Relaxed surfaces of Sr2HfO4 (P42/ncm)

Miller indices refer to the conventional cell with roughly a = 5.8 Å, c = 12.6 Å. A slab's termination, or an adsorbate's site, needn't be the most stable one. Unless it was free, the lattice is the bulk crystal's, which may come from another functional.

A (001) slab (4 Hf, 16 O and 8 Sr atoms), relaxed in r2SCAN:
28
Lattice="5.8209 0 0 0 5.8209 0 0 0 25.8016" pbc="T T F"
O 5.514 3.218 7.731
O 3.218 5.514 7.731
Sr 3.05 3.05 7.913
Sr 5.681 5.681 7.913
O 1.455 1.455 9.36
Hf 2.901 0.009 9.735
O 4.366 1.455 9.746
Hf 0.009 2.901 9.735
O 1.455 4.366 9.746
O 4.366 4.366 10.095
Sr 0.074 0.074 11.634
Sr 2.836 2.836 11.634
O 2.639 0.271 11.809
O 0.271 2.639 11.809
O 3.182 3.182 13.992
O 5.549 5.549 13.992
Sr 5.746 2.985 14.168
Sr 2.985 5.746 14.168
O 1.455 1.455 15.706
O 4.366 1.455 16.056
Hf 2.92 2.92 16.066
O 1.455 4.366 16.056
Hf 5.812 5.812 16.066
O 4.366 4.366 16.442
Sr 2.771 0.14 17.888
Sr 0.14 2.771 17.888
O 0.307 0.307 18.071
O 2.603 2.603 18.071

A (100) slab (8 Hf, 32 O and 16 Sr atoms), relaxed in r2SCAN with the first 24 atoms held:
56
Lattice="5.8209 0 0 0 12.5753 0 0 0 27.0418" pbc="T T F"
O 5.563 4.231 11.807
O 3.169 10.518 11.807
Sr 2.991 4.423 11.985
Sr 5.74 10.711 11.985
Hf 2.91 0 12.066
Sr 0.081 1.865 12.147
Hf 0 6.288 12.066
Sr 2.829 8.152 12.147
O 2.652 2.057 12.324
O 0.258 8.345 12.324
O 4.366 0 13.521
O 1.455 5.956 13.521
O 4.366 6.288 13.521
O 1.455 12.244 13.521
O 0.258 2.057 14.718
O 2.652 8.345 14.718
Sr 2.829 1.865 14.895
Sr 0.081 8.152 14.895
Hf 0 0 14.976
Hf 2.91 6.288 14.976
Sr 5.74 4.423 15.057
Sr 2.991 10.711 15.057
O 3.169 4.231 15.234
O 5.563 10.518 15.234
O 4.866 6.216 8.159
O 1.964 12.504 8.166
O 5.616 1.957 8.856
O 2.599 8.233 8.851
Sr 3.148 1.89 9.012
Hf 0.279 0.011 9.139
Hf 3.189 6.324 9.149
Sr 0.187 8.151 9.097
Sr 0.19 4.347 9.238
Sr 3.094 10.633 9.234
O 5.573 10.597 9.241
O 2.761 4.306 9.304
O 4.223 0.21 10.491
O 1.338 6.338 10.5
O 1.236 0.044 10.836
O 4.202 6.612 10.798
O 4.202 0.324 16.244
O 1.236 6.332 16.206
O 1.338 0.05 16.542
O 4.223 6.497 16.551
O 2.761 10.593 17.738
Sr 3.094 4.345 17.808
O 5.573 4.309 17.801
Sr 0.19 10.634 17.804
Hf 3.189 0.037 17.892
Sr 0.187 1.863 17.944
Hf 0.279 6.298 17.903
Sr 3.148 8.177 18.029
O 2.599 1.946 18.19
O 5.616 8.245 18.186
O 1.964 6.217 18.876
O 4.866 12.504 18.883

A (110) slab (12 Hf, 48 O and 24 Sr atoms), relaxed in r2SCAN with the first 28 atoms held:
84
Lattice="8.232 0 0 0 12.5753 0 0 0 26.0552" pbc="T T F"
Hf 2.058 0 11.816
Hf 6.174 0 11.816
O 0 0.331 11.816
O 2.423 2.057 11.816
O 5.809 2.057 11.816
Sr 1.943 4.423 11.816
Sr 6.289 4.423 11.816
O 4.116 5.956 11.816
O 0 6.619 11.816
Sr 2.173 8.152 11.816
Sr 6.059 8.152 11.816
O 1.693 10.518 11.816
O 6.539 10.518 11.816
O 4.116 12.244 11.816
O 0 4.231 13.509
O 4.116 8.345 13.509
Sr 4.116 1.865 13.759
Sr 0 10.711 13.759
O 2.058 0 13.874
O 6.174 0 13.874
Hf 0 6.288 13.874
O 2.058 6.288 13.874
Hf 4.116 6.288 13.874
O 6.174 6.288 13.874
Sr 0 1.865 13.989
Sr 4.116 10.711 13.989
O 4.116 4.231 14.239
O 0 8.345 14.239
O 4.116 0.078 7.616
O 0 12.497 7.616
O 0 5.97 7.684
O 4.116 6.605 7.684
Hf 2.058 0 7.794
Hf 6.174 0 7.794
Sr 2.029 4.392 7.924
Sr 6.203 4.392 7.924
Sr 2.087 8.183 7.924
Sr 6.145 8.183 7.924
O 1.962 2.055 8.027
O 6.27 2.055 8.027
O 2.154 10.52 8.027
O 6.078 10.52 8.027
O 4.116 4.242 9.348
O 0 8.333 9.348
Sr 0 1.824 9.646
Sr 4.116 10.751 9.646
Sr 4.116 1.87 9.738
Hf 0 6.311 9.714
Hf 4.116 6.264 9.714
Sr 0 10.705 9.738
O 2.058 0 9.761
O 6.174 0 9.761
O 2.058 6.288 9.794
O 6.174 6.288 9.794
O 0 4.224 9.991
O 4.116 8.351 9.991
O 4.116 0.28 15.913
O 0 6.053 15.931
O 4.116 6.522 15.931
O 0 12.295 15.913
Hf 2.058 0 15.975
Hf 6.174 0 15.975
O 1.766 2.057 15.976
O 6.466 2.057 15.976
Sr 2.156 4.441 16.014
Sr 6.076 4.441 16.014
Sr 1.96 8.134 16.014
Sr 6.272 8.134 16.014
O 2.35 10.518 15.976
O 5.882 10.518 15.976
O 4.116 4.231 17.604
O 0 8.344 17.604
Sr 0 1.88 17.776
Sr 4.116 1.868 17.818
Sr 0 10.708 17.818
Sr 4.116 10.696 17.776
O 0 4.203 17.924
Hf 0 6.204 17.894
Hf 4.116 6.372 17.894
O 4.116 8.372 17.924
O 2.058 0 18.033
O 6.174 0 18.033
O 2.058 6.288 17.988
O 6.174 6.288 17.988
